Relaxed structures from a DFT study of interstitial H in amorphous InGaZnO4

They can include metastable forms and reference structures, such as a clean host or a free molecule. Learned potentials proposed many of the starting structures, and made any amorphous part.

A periodic cell (Ga24HIn24O96Zn24, charge +1), relaxed in HSE06:
169
Lattice="12.747 0 0 0 12.747 0 0 0 12.747" pbc="T T T"
O 6.767 2.934 0.049
O 2.519 4.381 0.032
In 8.629 1.83 0.091
In 7.024 10.166 0.143
O 9.852 3.476 0.22
O 8.272 12.28 0.226
O 6.796 5.725 0.287
O 10.405 6.896 0.342
Zn 0.858 9.075 0.268
O 3.885 6.862 0.399
Zn 5.057 2.033 0.478
O 6.009 8.36 0.579
O 9.078 9.682 0.635
Ga 9.954 11.502 0.633
In 3.345 11.583 0.657
O 11.335 12.706 0.7
In 0.278 3.2 0.763
O 1.021 6.981 1.073
O 1.551 12.605 1.103
Zn 4.008 8.67 1.329
O 3.992 0.78 1.51
O 12.707 10.167 1.503
Zn 6.75 4.23 1.743
Zn 6.974 7.086 1.676
Zn 3.397 4.086 1.751
Zn 10.166 3.988 2.019
O 5.082 3.269 2.134
Zn 12.538 12.115 2.145
O 8.166 1.709 2.156
O 1.838 2.947 2.2
Ga 10.336 6.949 2.161
Ga 2.239 1.121 2.349
O 11.662 2.729 2.292
O 7.03 10.397 2.343
O 3.909 10.456 2.418
O 9.622 11.461 2.546
In 7.785 12.488 2.502
O 11.284 5.496 2.642
O 8.544 7.31 2.707
O 8.339 4.419 2.888
O 10.89 8.5 2.95
In 8.932 9.424 2.874
O 3.437 7.836 3.033
In 1.523 6.898 3.128
Zn 5.109 1.608 3.246
O 6.182 6.103 3.225
Ga 12.367 9.527 3.187
Ga 5.486 10.673 3.342
O 0.632 0.829 3.406
O 3.005 5.223 3.382
O 5.942 12.468 3.628
Ga 4.459 6.455 3.711
O 11.979 11.143 3.945
O 3.26 1.528 3.982
Ga 11.995 2.155 4.002
O 1.109 8.818 4.015
In 8.405 2.587 4.093
Zn 2.981 9.664 4.139
Ga 7.988 5.885 4.171
In 2.334 3.453 4.494
O 8.389 0.322 4.589
In 11.41 5.254 4.693
O 5.133 9.56 4.731
In 10.076 11.767 4.654
O 6.447 2.07 4.832
O 10.264 3.341 4.758
O 0.497 6.317 4.855
O 8.997 9.866 4.884
Zn 0.438 12.355 4.883
O 0.303 3.457 4.96
O 9.663 6.392 4.958
O 2.399 11.516 4.996
O 11.274 0.818 5.069
Ga 6.674 0.253 5.426
Ga 3.25 0.355 5.414
O 7.576 4.561 5.518
O 4.474 6.916 5.471
O 3.931 3.651 5.816
Zn 5.849 3.616 5.853
O 7.355 7.255 5.871
Ga 5.747 8.242 5.868
In 9.489 8.18 6.07
O 11.535 8.931 6.102
O 4.887 12.673 6.064
In 0.56 7.918 6.17
O 2.234 1.339 6.591
Zn 9.598 3.902 6.611
Zn 3.743 5.558 6.597
O 2.214 9.084 6.677
Zn 1.865 10.932 6.814
O 10.143 11.753 6.788
O 0.189 12.019 6.777
O 11.442 4.954 6.851
Ga 0.223 3.886 6.959
O 1.931 4.58 7.049
Ga 7.288 5.734 7.095
Zn 11.704 10.539 7.082
In 10.887 0.977 7.171
O 7.158 12.285 7.162
O 5.609 4.98 7.39
O 9.285 2.177 7.527
O 12.568 2.195 7.524
O 5.514 8.851 7.574
In 3.146 2.869 7.814
O 8.403 9.523 7.842
Ga 8.626 11.357 7.758
Ga 1.024 0.631 7.94
O 8.631 4.818 8.05
O 10.136 7.243 7.991
In 5.216 12.384 8.071
O 3.439 6.827 8.248
In 3.582 8.927 8.246
O 0.319 7.197 8.301
O 4.718 1.661 8.405
O 2.197 11.947 8.441
Ga 11.578 5.99 8.51
O 7 6.818 8.825
Zn 9.98 8.992 8.923
O 0.13 4.524 8.98
O 11.666 9.965 8.998
O 11.91 0.409 9.071
In 1.813 5.742 9.075
In 5.087 5.91 9.21
O 4.602 10.723 9.187
O 1.764 1.843 9.284
In 6.824 8.905 9.285
In 8.727 2.879 9.413
O 3.411 4.34 9.375
O 9.41 11.662 9.429
In 8.905 6.314 9.592
In 12.569 2.542 9.846
Zn 0.26 8.602 9.763
O 2.129 9.39 9.777
O 6.688 3.284 9.934
Ga 11.307 11.605 9.886
Ga 5.523 1.925 10.034
O 6.063 0.145 10.11
Ga 1.974 11.228 10.114
O 10.679 3.132 10.175
O 10.893 6.002 10.289
O 8.871 8.299 10.421
O 5.057 7.871 10.574
Zn 8.024 12.299 10.665
O 6.915 10.438 10.754
Ga 5.138 11.422 10.837
O 8.592 1.363 10.863
O 8.609 4.752 10.943
O 0.33 11.531 10.915
Zn 2.512 1.293 11.014
O 2.001 6.756 10.954
O 5.28 5.217 11.154
Zn 3.205 8.394 11.17
O 3.171 12.148 11.21
Zn 3.647 4.042 11.252
O 4.247 2.176 11.405
Ga 10.506 4.424 11.488
Ga 6.927 4.333 11.58
O 12.332 8.375 11.608
O 10.756 10.759 11.648
O 0.709 1.925 11.824
H 11.697 10.682 11.896
In 10.191 8.597 11.968
Ga 5.464 6.859 12.184
Zn 0.177 0.102 12.342
O 12.271 4.632 12.256
Zn 12.221 6.529 12.355
O 5.271 11.28 12.648
Ga 2.258 6.187 12.674
O 2.739 9.519 12.722

A periodic cell (Ga24HIn24O96Zn24, charge -1), relaxed in r2SCAN:
169
Lattice="12.747 0 0 0 12.747 0 0 0 12.747" pbc="T T T"
In 7.109 9.968 0.033
In 8.797 1.725 0.09
O 10.313 3.194 0.112
O 3.115 4.655 0.135
O 4.012 7.383 0.165
O 8.26 12.252 0.204
O 10.586 7.173 0.412
Zn 5.107 2.01 0.511
O 6.642 5.32 0.561
Ga 10.012 11.485 0.57
In 3.339 11.628 0.616
O 11.264 0.13 0.704
In 12.557 3.061 0.726
O 9.134 9.674 0.653
Zn 8.234 6.547 0.757
H 9.302 5.305 1.01
O 1.143 6.857 1.117
O 1.479 12.577 1.096
Zn 3.386 8.779 1.444
O 12.465 10.271 1.397
O 3.954 0.756 1.484
O 1.64 2.883 1.823
Zn 3.266 3.928 1.885
Zn 10.038 4.096 1.945
O 8.27 1.639 2.138
O 5.033 3.155 2.171
Zn 6.571 4.3 2.208
Ga 10.466 6.949 2.249
O 6.947 10.284 2.233
Zn 12.434 12.193 2.153
Ga 2.125 1.167 2.282
O 11.397 2.738 2.447
O 3.759 10.46 2.435
In 7.761 12.412 2.401
O 9.619 11.419 2.513
O 8.574 7.206 2.636
O 11.476 5.506 2.671
In 8.89 9.332 2.803
O 3.384 7.63 2.971
O 8.333 4.299 3.077
O 10.92 8.496 3.104
Ga 12.404 9.54 3.082
In 1.435 6.738 3.171
Ga 5.415 10.611 3.231
Zn 5.074 1.537 3.261
O 0.561 0.87 3.408
O 2.954 5.058 3.528
O 6.135 5.802 3.474
O 5.91 12.409 3.566
Ga 4.432 6.332 3.747
O 3.174 1.6 3.939
O 1.131 8.792 3.935
O 12.024 11.131 3.929
Ga 11.909 2.157 4.093
In 8.526 2.425 4.09
Ga 7.98 5.893 4.209
Zn 2.958 9.623 4.353
O 8.371 0.228 4.554
In 10.077 11.683 4.602
In 11.414 5.189 4.73
O 5.048 9.533 4.652
O 6.484 2.042 4.792
O 8.927 9.829 4.824
O 10.284 3.282 4.896
In 2.336 3.444 4.856
O 9.695 6.387 4.936
Zn 0.418 12.369 4.889
O 0.246 3.437 5.007
O 0.507 6.283 4.972
O 2.363 11.553 5.024
O 11.244 0.755 5.106
Ga 6.655 0.217 5.372
Ga 3.219 0.396 5.373
O 4.403 6.966 5.463
O 7.693 4.569 5.692
Zn 5.998 3.631 5.84
O 7.36 7.243 5.817
Ga 5.749 8.234 5.791
O 4.116 3.61 5.945
In 9.509 8.19 6.035
O 4.859 12.741 6.036
O 11.561 8.973 6.126
In 0.597 7.959 6.17
O 2.255 1.435 6.565
Zn 3.854 5.545 6.617
O 2.307 9.134 6.587
Zn 9.525 3.886 6.66
O 10.147 11.69 6.732
O 0.207 12.066 6.812
O 1.955 4.409 6.923
O 11.406 4.926 6.901
Zn 1.885 10.952 6.871
Ga 0.188 3.866 7.036
Zn 11.739 10.567 7.12
O 7.131 12.26 7.104
In 10.862 0.896 7.227
Ga 7.344 5.769 7.181
O 5.564 8.967 7.439
O 9.233 2.102 7.501
O 5.649 5.071 7.47
O 12.534 2.151 7.569
Ga 8.606 11.336 7.685
O 8.435 9.501 7.767
Ga 1.067 0.687 7.933
In 3.246 2.896 7.907
O 10.119 7.234 7.95
O 3.348 6.799 8.111
In 5.227 12.44 8.063
O 8.652 4.792 8.206
O 0.323 7.21 8.279
In 3.679 8.904 8.287
O 2.253 12.029 8.436
O 4.811 1.693 8.493
Ga 11.553 6.016 8.488
O 7.075 6.894 8.805
Zn 10.016 8.986 8.869
O 0.192 4.523 8.959
O 11.673 10.005 9.013
In 1.819 5.788 9.14
O 11.922 0.369 9.195
In 5.081 6.105 9.221
In 6.832 8.963 9.209
O 4.613 10.81 9.166
O 1.804 1.885 9.29
O 9.384 11.722 9.305
In 8.75 2.823 9.397
O 3.464 4.422 9.415
In 8.905 6.346 9.703
Zn 0.298 8.652 9.68
O 2.143 9.444 9.709
In 12.543 2.506 9.86
O 6.757 3.302 9.986
O 10.688 3.296 10.022
Ga 11.222 11.586 10
O 4.869 8.136 10.083
Ga 2.083 11.273 10.109
O 6.147 0.154 10.194
Ga 5.608 1.914 10.157
O 10.922 6.055 10.265
O 8.96 8.366 10.395
O 6.979 10.466 10.688
Zn 8.112 12.268 10.685
O 8.818 1.304 10.828
Ga 5.213 11.399 10.836
O 2.092 6.794 10.976
Zn 2.502 1.37 11.064
O 5.485 5.397 11.132
O 0.478 11.394 11.052
Zn 3.846 4.125 11.248
O 8.659 4.899 11.242
Zn 3.26 8.502 11.202
O 3.257 12.242 11.203
O 4.252 2.223 11.433
Ga 10.604 4.487 11.447
O 12.416 8.411 11.497
O 10.593 10.901 11.603
Ga 6.976 4.213 11.697
O 0.626 1.895 11.777
In 10.341 8.797 11.89
O 12.344 4.737 12.223
Zn 0.103 0.07 12.321
Ga 5.637 6.687 12.497
Zn 12.383 6.652 12.475
Zn 0.577 9.851 12.501
O 6.828 2.616 12.635
O 5.224 10.948 12.613
Ga 2.442 6.303 12.705
O 7.002 7.874 12.659
O 2.533 9.689 12.662

A periodic cell (Ga24HIn24O96Zn24, charge -1), relaxed in HSE06:
169
Lattice="12.747 0 0 0 12.747 0 0 0 12.747" pbc="T T T"
In 7.106 9.967 0.028
In 8.761 1.746 0.088
O 10.28 3.193 0.122
O 3.156 4.659 0.138
O 4.01 7.382 0.143
O 8.268 12.274 0.209
O 10.637 7.23 0.45
Zn 5.087 2.02 0.507
O 6.624 5.324 0.542
O 9.126 9.694 0.648
Ga 10.004 11.503 0.56
In 3.352 11.625 0.613
O 11.285 0.105 0.714
In 12.547 3.049 0.717
Zn 8.186 6.562 0.811
H 9.316 5.362 0.952
O 1.159 6.812 1.139
O 1.501 12.569 1.091
Zn 3.413 8.777 1.438
O 12.511 10.252 1.423
O 3.959 0.745 1.496
O 1.641 2.861 1.782
Zn 3.25 3.923 1.892
Zn 10.034 4.114 1.937
O 8.247 1.637 2.134
O 5.025 3.149 2.172
Zn 6.558 4.306 2.194
O 6.96 10.295 2.23
Zn 12.455 12.17 2.152
Ga 2.128 1.162 2.276
Ga 10.459 6.966 2.262
O 11.412 2.741 2.438
O 3.785 10.455 2.432
In 7.772 12.413 2.404
O 9.619 11.424 2.516
O 11.424 5.502 2.687
O 8.575 7.234 2.657
In 8.904 9.352 2.801
O 3.404 7.592 2.939
O 8.327 4.306 3.064
O 10.922 8.504 3.122
Ga 12.41 9.535 3.102
In 1.466 6.749 3.186
Ga 5.436 10.609 3.235
Zn 5.068 1.533 3.262
O 0.571 0.862 3.402
O 2.954 5.043 3.549
O 6.141 5.806 3.468
O 5.93 12.405 3.569
Ga 4.438 6.315 3.75
O 1.157 8.796 3.931
O 12.02 11.126 3.94
O 3.168 1.609 3.95
Ga 11.922 2.156 4.077
In 8.525 2.431 4.066
Ga 7.978 5.887 4.216
Zn 2.958 9.674 4.326
O 8.382 0.237 4.546
O 5.053 9.527 4.644
In 10.08 11.693 4.601
In 11.408 5.183 4.73
O 6.501 2.047 4.791
O 8.954 9.828 4.823
O 10.269 3.282 4.885
In 2.343 3.443 4.881
O 9.69 6.381 4.944
Zn 0.414 12.372 4.889
O 0.251 3.432 5
O 0.488 6.306 4.952
O 2.377 11.563 5.033
O 11.251 0.763 5.102
Ga 6.667 0.228 5.366
Ga 3.226 0.407 5.383
O 4.404 6.951 5.458
O 7.684 4.579 5.695
O 7.357 7.251 5.824
Ga 5.739 8.225 5.789
Zn 6.002 3.623 5.857
O 4.869 0.008 6.035
O 4.119 3.601 5.975
In 9.53 8.187 6.018
O 11.573 8.965 6.137
In 0.596 7.951 6.181
O 2.256 1.422 6.58
Zn 3.856 5.541 6.633
O 2.279 9.128 6.624
Zn 9.512 3.889 6.654
O 10.14 11.71 6.729
O 0.208 12.057 6.806
O 1.95 4.387 6.909
O 11.412 4.923 6.893
Zn 1.887 10.957 6.871
Ga 0.185 3.857 7.035
Zn 11.722 10.573 7.119
O 7.136 12.269 7.096
In 10.861 0.909 7.214
Ga 7.348 5.787 7.183
O 5.538 8.947 7.437
O 9.252 2.116 7.525
O 5.655 5.098 7.479
O 12.531 2.144 7.567
Ga 8.608 11.348 7.689
O 8.417 9.521 7.782
Ga 1.053 0.671 7.939
In 3.233 2.884 7.918
O 10.117 7.24 7.935
O 3.335 6.789 8.126
In 5.242 12.446 8.054
O 8.649 4.807 8.201
O 0.32 7.198 8.281
In 3.664 8.893 8.29
O 2.23 12.018 8.449
O 4.793 1.679 8.502
Ga 11.547 6.014 8.476
O 7.082 6.911 8.818
O 0.2 4.513 8.95
Zn 9.995 8.979 8.871
O 11.656 10.004 9.009
O 4.623 10.82 9.145
O 11.925 0.358 9.18
In 1.811 5.781 9.153
In 5.083 6.121 9.213
In 6.809 8.971 9.188
O 1.793 1.877 9.288
O 9.38 11.738 9.306
In 8.756 2.841 9.408
O 3.451 4.417 9.405
In 8.909 6.349 9.702
Zn 0.288 8.656 9.677
O 2.147 9.439 9.714
In 12.544 2.496 9.85
O 6.753 3.288 9.978
O 10.697 3.265 10.042
Ga 11.214 11.582 9.991
O 4.858 8.137 10.068
Ga 2.079 11.264 10.117
O 6.147 0.148 10.189
Ga 5.607 1.905 10.152
O 10.913 6.022 10.241
O 8.997 8.345 10.419
O 6.973 10.446 10.683
Zn 8.109 12.283 10.682
O 8.786 1.328 10.835
Ga 5.216 11.392 10.822
O 2.084 6.766 10.988
Zn 2.501 1.361 11.055
O 5.491 5.406 11.109
O 0.481 11.386 11.056
Zn 3.857 4.127 11.236
O 8.655 4.866 11.198
Zn 3.243 8.485 11.2
O 3.258 12.231 11.202
O 4.25 2.222 11.423
Ga 10.596 4.471 11.447
O 12.419 8.412 11.496
O 10.594 10.907 11.601
Ga 6.973 4.216 11.679
O 0.609 1.893 11.768
In 10.355 8.808 11.906
O 12.315 4.731 12.244
Zn 0.113 0.064 12.324
Ga 5.63 6.688 12.477
Zn 12.387 6.651 12.508
Zn 0.587 9.844 12.507
O 6.812 2.636 12.634
O 5.234 10.958 12.601
Ga 2.453 6.289 12.715
O 6.974 7.886 12.683
O 2.548 9.692 12.667

A periodic cell (Ga24HIn24O96Zn24, charge -1), relaxed in r2SCAN:
169
Lattice="12.747 0 0 0 12.747 0 0 0 12.747" pbc="T T T"
O 2.644 4.395 0.028
In 8.615 1.822 0.092
O 6.752 2.99 0.054
O 3.802 7.099 0.127
O 9.878 3.466 0.229
In 7.053 10.229 0.186
O 6.78 5.781 0.292
O 10.381 6.963 0.322
O 8.298 12.396 0.371
Zn 5.06 2.07 0.498
O 6.002 8.403 0.606
Ga 10.013 11.539 0.584
O 11.314 0.117 0.717
O 9.101 9.663 0.737
In 3.3 11.608 0.721
In 0.159 3.177 0.833
O 0.986 6.72 1.121
O 1.506 12.621 1.177
Zn 3.922 8.741 1.297
O 3.983 0.802 1.513
O 12.588 10.284 1.488
Zn 6.984 7.138 1.684
Zn 3.373 4.05 1.773
Zn 6.747 4.247 1.768
Zn 10.117 4.004 2.038
Ga 10.341 6.972 2.143
O 8.065 1.838 2.171
O 1.799 2.943 2.218
O 5.076 3.278 2.168
Zn 12.419 12.199 2.213
O 7.036 10.438 2.344
Ga 2.193 1.116 2.411
O 11.579 2.723 2.383
O 3.89 10.468 2.444
In 7.843 12.555 2.506
O 11.266 5.499 2.647
O 9.704 11.516 2.551
O 8.548 7.32 2.738
O 8.351 4.488 2.878
O 3.441 7.777 2.936
In 8.994 9.464 2.853
O 10.951 8.463 3.02
In 1.508 6.869 3.112
Zn 5.096 1.592 3.238
O 6.167 6.085 3.186
Ga 12.404 9.555 3.155
Ga 5.497 10.684 3.338
O 3 5.173 3.407
O 0.58 0.859 3.473
O 5.94 12.48 3.624
Ga 4.443 6.417 3.672
O 3.251 1.468 4.02
O 1.147 8.819 3.99
O 12.008 11.137 3.998
Ga 11.906 2.157 4.11
In 8.375 2.655 4.118
Ga 7.985 5.94 4.172
Zn 2.982 9.669 4.176
O 8.421 0.408 4.528
In 2.314 3.406 4.526
In 11.417 5.265 4.716
O 5.086 9.517 4.675
In 10.073 11.789 4.685
O 6.392 2.078 4.81
O 10.277 3.351 4.787
O 8.971 9.889 4.844
O 0.527 6.291 4.875
O 0.29 3.431 5.02
O 9.666 6.388 5.012
O 2.377 11.495 5.048
Zn 0.418 12.382 4.955
O 11.262 0.807 5.193
Ga 6.683 0.281 5.389
O 4.397 6.889 5.437
Ga 3.292 0.297 5.494
O 7.578 4.52 5.459
O 3.93 3.599 5.834
Zn 5.841 3.606 5.836
O 7.302 7.201 5.778
Ga 5.693 8.196 5.815
In 9.537 8.217 6.04
O 11.585 8.919 6.127
O 4.924 12.571 6.124
In 0.608 7.904 6.183
O 2.229 1.3 6.631
Zn 3.72 5.514 6.577
Zn 9.712 3.811 6.679
O 2.257 9.078 6.698
O 10.124 11.64 6.788
O 0.151 12.018 6.839
O 11.474 4.895 6.874
Zn 1.826 10.908 6.87
Ga 0.232 3.795 7.004
Ga 7.332 5.684 7.035
O 7.345 12.454 7.012
O 1.941 4.517 7.078
Zn 11.697 10.507 7.154
O 5.629 4.958 7.333
In 10.849 0.786 7.379
O 5.492 8.893 7.488
O 9.333 2.136 7.591
O 12.518 2.119 7.606
O 8.654 9.353 7.658
In 3.228 2.78 7.839
Ga 8.557 11.251 7.828
Ga 1.013 0.613 8.022
O 8.646 4.762 8.029
O 10.223 7.149 8.003
In 5.54 12.206 8.127
O 3.471 6.802 8.224
O 0.366 7.139 8.29
In 3.608 8.921 8.323
O 4.807 1.538 8.418
Ga 11.62 5.932 8.537
O 2.104 11.906 8.507
O 7.045 6.79 8.713
Zn 10.109 8.903 8.9
O 0.142 4.467 9.014
In 1.852 5.677 9.062
In 6.921 8.882 9.105
O 11.737 9.931 9.071
O 7.08 10.928 9.06
In 5.139 5.897 9.16
O 12.061 0.329 9.29
O 1.8 1.877 9.318
O 4.398 10.77 9.308
O 9.579 11.847 9.316
In 8.698 2.866 9.44
O 3.502 4.305 9.354
In 8.937 6.303 9.571
Zn 0.288 8.491 9.777
O 2.119 9.327 9.823
In 12.551 2.5 9.908
O 6.644 3.337 9.937
Ga 5.532 1.921 10.061
Ga 11.312 11.515 10.091
O 10.656 3.118 10.217
Ga 1.983 11.175 10.158
O 10.914 5.979 10.315
O 6.024 0.167 10.35
O 8.845 8.321 10.362
O 5.165 7.974 10.487
Zn 8.066 12.21 10.553
O 8.502 1.329 10.852
O 1.941 6.717 10.909
Ga 4.825 11.631 10.881
O 8.607 4.766 10.953
Zn 2.476 1.407 11.086
O 5.3 5.311 11.138
Zn 3.72 4.083 11.24
O 0.418 11.311 11.16
Zn 3.186 8.386 11.254
H 7.561 10.544 11.257
O 3.059 12.262 11.28
O 4.245 2.207 11.434
Ga 10.525 4.449 11.505
Ga 6.92 4.388 11.594
O 12.319 8.372 11.593
O 10.53 10.833 11.655
O 0.684 1.918 11.882
In 10.198 8.736 11.944
Ga 5.514 6.974 12.13
O 12.279 4.649 12.288
Zn 0.15 0.072 12.377
Zn 12.233 6.585 12.469
Ga 2.222 6.166 12.639
Zn 0.616 9.739 12.6
O 5.183 11.148 12.581
O 2.615 9.654 12.708

A periodic cell (Ga24HIn24O96Zn24, charge -1), relaxed in HSE06:
169
Lattice="12.747 0 0 0 12.747 0 0 0 12.747" pbc="T T T"
O 6.75 2.993 0.048
O 2.695 4.409 0.02
In 8.598 1.827 0.097
O 3.807 7.11 0.095
O 9.855 3.463 0.229
In 7.046 10.229 0.193
O 6.767 5.778 0.285
O 10.383 6.994 0.342
O 8.3 12.411 0.392
Zn 5.051 2.068 0.489
O 6.012 8.402 0.598
Ga 10.002 11.548 0.583
O 11.324 0.097 0.727
O 9.101 9.681 0.738
In 3.312 11.605 0.716
In 0.148 3.159 0.826
O 1.004 6.693 1.135
O 1.528 12.619 1.169
Zn 3.923 8.735 1.289
O 3.989 0.792 1.521
O 12.629 10.276 1.511
Zn 6.978 7.125 1.684
Zn 3.358 4.045 1.785
Zn 6.74 4.241 1.76
Zn 10.113 4.011 2.033
O 8.058 1.837 2.178
O 1.788 2.931 2.185
O 5.069 3.269 2.155
Ga 10.324 6.987 2.159
Zn 12.435 12.183 2.212
O 7.037 10.445 2.341
Ga 2.198 1.119 2.403
O 11.582 2.732 2.381
O 3.905 10.467 2.438
In 7.851 12.56 2.514
O 9.697 11.52 2.559
O 11.23 5.511 2.666
O 8.536 7.339 2.744
In 8.995 9.477 2.849
O 8.335 4.49 2.887
O 3.435 7.75 2.915
O 10.944 8.478 3.018
In 1.507 6.869 3.122
Zn 5.097 1.594 3.241
O 6.156 6.089 3.194
Ga 12.404 9.553 3.168
Ga 5.506 10.684 3.341
O 2.99 5.16 3.428
O 0.586 0.855 3.461
O 5.954 12.476 3.631
Ga 4.433 6.409 3.677
O 3.245 1.484 4.024
O 1.154 8.816 3.985
O 12.001 11.134 4.006
Ga 11.921 2.161 4.098
In 8.375 2.66 4.11
Zn 2.974 9.692 4.147
Ga 7.972 5.944 4.181
O 8.425 0.414 4.529
In 2.326 3.406 4.554
In 11.393 5.274 4.723
O 5.086 9.513 4.668
In 10.073 11.797 4.683
O 6.404 2.084 4.813
O 10.267 3.358 4.788
O 8.991 9.891 4.836
O 0.494 6.314 4.867
Zn 0.414 12.384 4.948
O 0.306 3.422 5.016
O 9.655 6.406 5.015
O 2.388 11.508 5.05
O 11.264 0.817 5.178
Ga 6.69 0.29 5.389
O 4.382 6.886 5.434
Ga 3.299 0.31 5.497
O 7.575 4.529 5.47
O 7.286 7.199 5.777
Ga 5.679 8.187 5.81
O 3.935 3.595 5.857
Zn 5.847 3.606 5.855
In 9.548 8.23 6.031
O 11.589 8.918 6.146
O 4.929 12.587 6.125
In 0.596 7.896 6.201
O 2.24 1.299 6.642
Zn 3.728 5.514 6.597
Zn 9.702 3.812 6.686
O 2.22 9.077 6.732
O 10.121 11.663 6.784
O 0.151 12.023 6.83
O 11.477 4.889 6.869
Zn 1.827 10.918 6.86
Ga 0.233 3.793 7
Ga 7.336 5.694 7.04
O 7.34 12.447 7.008
O 1.938 4.511 7.075
Zn 11.685 10.521 7.159
O 5.632 4.983 7.348
In 10.862 0.798 7.354
O 5.473 8.862 7.489
O 9.357 2.139 7.616
O 12.525 2.117 7.6
O 8.665 9.355 7.644
Ga 8.557 11.251 7.823
In 3.222 2.779 7.852
Ga 1.012 0.609 8.02
O 8.641 4.767 8.034
O 10.227 7.139 8.004
In 5.544 12.212 8.121
O 3.458 6.809 8.241
O 0.363 7.126 8.296
In 3.597 8.924 8.318
O 4.803 1.544 8.416
Ga 11.621 5.922 8.536
O 2.084 11.899 8.511
O 7.063 6.802 8.718
Zn 10.11 8.89 8.896
O 0.146 4.457 9.007
O 7.074 10.912 9.044
In 1.847 5.67 9.068
In 6.927 8.88 9.078
O 11.734 9.93 9.07
In 5.141 5.942 9.154
O 12.048 0.325 9.274
O 1.791 1.872 9.315
O 3.495 4.315 9.343
O 4.397 10.778 9.278
O 9.571 11.82 9.317
In 8.715 2.851 9.457
In 8.946 6.298 9.572
Zn 0.29 8.489 9.785
O 2.128 9.329 9.83
In 12.549 2.488 9.894
O 6.67 3.306 9.945
Ga 5.537 1.913 10.053
Ga 11.303 11.509 10.083
O 10.666 3.096 10.235
Ga 1.973 11.173 10.159
O 6.018 0.156 10.324
O 10.91 5.95 10.304
O 8.87 8.312 10.367
O 5.179 7.971 10.478
Zn 8.067 12.21 10.543
O 8.508 1.323 10.866
O 8.612 4.766 10.949
O 1.929 6.703 10.912
Ga 4.822 11.619 10.861
Zn 2.477 1.402 11.079
O 5.331 5.318 11.105
Zn 3.756 4.091 11.225
O 0.416 11.314 11.158
Zn 3.181 8.379 11.254
H 7.551 10.529 11.265
O 3.062 12.253 11.27
O 4.25 2.204 11.42
Ga 10.527 4.435 11.507
Ga 6.929 4.382 11.584
O 12.311 8.373 11.602
O 10.532 10.838 11.659
O 0.674 1.918 11.874
In 10.196 8.749 11.952
Ga 5.523 6.978 12.117
O 12.259 4.647 12.322
Zn 0.154 0.07 12.382
Zn 12.226 6.588 12.506
Ga 2.232 6.161 12.638
Zn 0.617 9.742 12.603
O 5.182 11.15 12.563
O 2.622 9.662 12.71
